Relaxed structures: P-3m1 PdTe2(0001) on Pm-3m LaPb3(111)

3 cells of PdTe2(0001) on 1 of LaPb3(111), with [01-10] along [10-1]; the film is strained by −0.9% and −0.9% in the plane and +1.5% along its normal. The learned potential PET-MAD placed the film on the substrate, for up to three pairs of terminations. DFT then relaxed up to 6 Å on each side of the interface, with the rest of the substrate held and the rest of the film rigid, and the same atoms of each slab alone.

The interface (5 La, 15 Pb, 9 Pd and 18 Te atoms), relaxed in r2SCAN+rVV10:
47
Lattice="6.9593 0 0 -3.4797 6.027 0 0 0 40.96" pbc="T T F"
Pb 1.751 1.024 6.746
Pb 3.471 4.003 6.749
Pb 5.195 1.016 6.75
La -0.015 4.022 7.031
Pb 3.475 0.081 9.616
Pb 1.798 2.978 9.619
Pb 5.147 2.982 9.622
La 6.949 0.003 9.773
Pb 0 2.009 12.489
La 3.48 2.009 12.489
Pb -1.74 5.022 12.489
Pb 1.74 5.022 12.489
La 0.02 4 15.225
Pb 5.297 0.974 15.348
Pb 1.712 0.938 15.383
Pb 3.474 4.07 15.366
Pb 3.546 0.068 18.119
Pb 1.788 2.903 18.131
Pb 5.109 3.029 18.101
La 6.94 0.003 18.651
Te -1.158 2.016 20.974
Te 2.296 4.029 20.984
Te -1.174 6.01 20.975
Pd 3.465 2.004 22.391
Pd -0.014 4.014 22.414
Pd 3.464 6.026 22.46
Te 1.155 2.015 23.821
Te 4.628 3.999 23.819
Te 1.136 6.025 23.819
Te 5.777 1.995 26.224
Te 2.298 4.004 26.224
Te -1.182 6.013 26.224
Pd 3.457 1.997 27.617
Pd -0.023 4.006 27.617
Pd 3.457 6.015 27.617
Te 1.14 1.998 29.011
Te 4.619 4.006 29.011
Te 1.14 6.016 29.011
Te 5.775 1.989 31.491
Te 2.296 3.998 31.491
Te -1.184 6.007 31.491
Pd 3.456 1.99 32.856
Pd -0.024 3.999 32.856
Pd 3.456 6.008 32.856
Te 1.136 1.99 34.25
Te 4.616 3.999 34.25
Te 1.136 6.008 34.25

The strained slab of P-3m1 PdTe2(0001) alone (9 Pd and 18 Te atoms), relaxed in r2SCAN+rVV10:
27
Lattice="6.9593 0 0 -3.4797 6.027 0 0 0 26.88" pbc="T T F"
Te 5.799 1.999 6.809
Te 2.318 4.007 6.809
Te -1.161 6.015 6.809
Pd 3.478 1.998 8.199
Pd -0.002 4.007 8.2
Pd 3.478 6.016 8.2
Te 1.156 1.997 9.563
Te 4.637 4.006 9.564
Te 1.157 6.016 9.564
Te 5.796 1.996 12.045
Te 2.316 4.005 12.045
Te -1.163 6.014 12.045
Pd 3.476 1.997 13.438
Pd -0.004 4.006 13.438
Pd 3.476 6.015 13.438
Te 1.158 1.998 14.832
Te 4.638 4.007 14.832
Te 1.158 6.016 14.832
Te 5.794 1.99 17.312
Te 2.314 3.999 17.312
Te -1.166 6.008 17.312
Pd 3.475 1.991 18.677
Pd -0.005 4 18.677
Pd 3.475 6.009 18.677
Te 1.155 1.991 20.071
Te 4.634 4 20.071
Te 1.155 6.009 20.071
